Relaxed crystal structures

CoPdTe4 (C2/m), relaxed in r2SCAN+rVV10:
{"group": "C2/m", "cell": {"a": 12.612, "b": 3.888, "c": 6.853, "beta": 122.7}, "sites": [["Co", "2a", 0, 0, 0], ["Pd", "2d", 0, 0.5, 0.5], ["Te", "4i", 0.1263, 0, 0.8119], ["Te", "4i", 0.3775, 0, 0.7229]]}

PdPtSe4 (C2/m), relaxed in r2SCAN+rVV10:
{"group": "C2/m", "cell": {"a": 11.957, "b": 3.747, "c": 6.486, "beta": 122.89}, "sites": [["Pt", "2a", 0, 0, 0], ["Pd", "2d", 0, 0.5, 0.5], ["Se", "4i", 0.1301, 0, 0.7985], ["Se", "4i", 0.3724, 0, 0.7068]]}

CaPdIn4 (Cmcm), no spin, relaxed in r2SCAN+rVV10:
{"group": "Cmcm", "cell": {"a": 4.449, "b": 16.636, "c": 7.53}, "sites": [["Ca", "4c", 0, 0.1274, 0.25], ["Pd", "4c", 0, 0.7732, 0.25], ["In", "4c", 0, 0.9345, 0.25], ["In", "8f", 0, 0.3176, 0.0492], ["In", "4b", 0, 0.5, 0]]}

KPdH4 (Cmcm), relaxed in r2SCAN+rVV10:
{"group": "Cmcm", "cell": {"a": 5.227, "b": 11.105, "c": 5.453}, "sites": [["Pd", "4a", 0, 0, 0], ["K", "4c", 0, 0.3271, 0.25], ["H", "8g", 0.2096, 0.0247, 0.25], ["H", "8f", 0, 0.1454, -0.0333]]}

CsPdH4 (Cmcm), relaxed in r2SCAN+rVV10:
{"group": "Cmcm", "cell": {"a": 5.772, "b": 12.352, "c": 5.454}, "sites": [["Pd", "4a", 0, 0, 0], ["Cs", "4c", 0, 0.3271, 0.25], ["H", "8g", 0.1905, 0.0204, 0.25], ["H", "8f", 0, 0.1311, -0.0292]]}

KPdH4 (P4/mmm), relaxed in r2SCAN+rVV10:
{"group": "P4/mmm", "cell": {"a": 3.477, "c": 5.335}, "sites": [["Pd", "1a", 0, 0, 0], ["K", "1d", 0.5, 0.5, 0.5], ["H", "2f", 0, 0.5, 0], ["H", "2g", 0, 0, 0.3062]]}

RbPdH4 (P4/mmm), relaxed in r2SCAN+rVV10:
{"group": "P4/mmm", "cell": {"a": 3.524, "c": 5.598}, "sites": [["Pd", "1a", 0, 0, 0], ["Rb", "1d", 0.5, 0.5, 0.5], ["H", "2f", 0, 0.5, 0], ["H", "2g", 0, 0, 0.2907]]}

KPdH4 (Cmmm), relaxed in r2SCAN+rVV10:
{"group": "Cmmm", "cell": {"a": 4.9, "b": 10.68, "c": 5.222}, "sites": [["Pd", "4i", 0, 0.1327, 0], ["K", "4j", 0, 0.3577, 0.5], ["H", "4g", 0.2122, 0, 0], ["H", "4e", 0.25, 0.25, 0], ["H", "8n", 0, 0.1321, 0.3128]]}

NaPdH4 (Cmmm), relaxed in r2SCAN+rVV10:
{"group": "Cmmm", "cell": {"a": 4.598, "b": 10.597, "c": 4.891}, "sites": [["Na", "4i", 0, 0.1532, 0], ["Pd", "4j", 0, 0.3684, 0.5], ["H", "4f", 0.25, 0.25, 0.5], ["H", "4h", 0.2667, 0, 0.5], ["H", "8n", 0, 0.3667, 0.1633]]}

PdBe5 (F-43m), relaxed in r2SCAN+rVV10:
{"group": "F-43m", "cell": {"a": 5.967}, "sites": [["Pd", "4a", 0, 0, 0], ["Be", "4c", 0.25, 0.25, 0.25], ["Be", "16e", 0.6248, 0.6248, 0.6248]]}

MgPdBe4 (F-43m), relaxed in r2SCAN+rVV10:
{"group": "F-43m", "cell": {"a": 6.268}, "sites": [["Pd", "4a", 0, 0, 0], ["Mg", "4c", 0.25, 0.25, 0.25], ["Be", "16e", 0.6262, 0.6262, 0.6262]]}

CsPdH4 (P4/mmm), relaxed in r2SCAN+rVV10:
{"group": "P4/mmm", "cell": {"a": 3.579, "c": 5.995}, "sites": [["Cs", "1d", 0.5, 0.5, 0.5], ["Pd", "1a", 0, 0, 0], ["H", "2f", 0, 0.5, 0], ["H", "2g", 0, 0, 0.2709]]}

KPdH4 (P4/mmm), relaxed in r2SCAN:
{"group": "P4/mmm", "cell": {"a": 3.489, "c": 5.401}, "sites": [["Pd", "1a", 0, 0, 0], ["K", "1d", 0.5, 0.5, 0.5], ["H", "2f", 0, 0.5, 0], ["H", "2g", 0, 0, 0.3024]]}
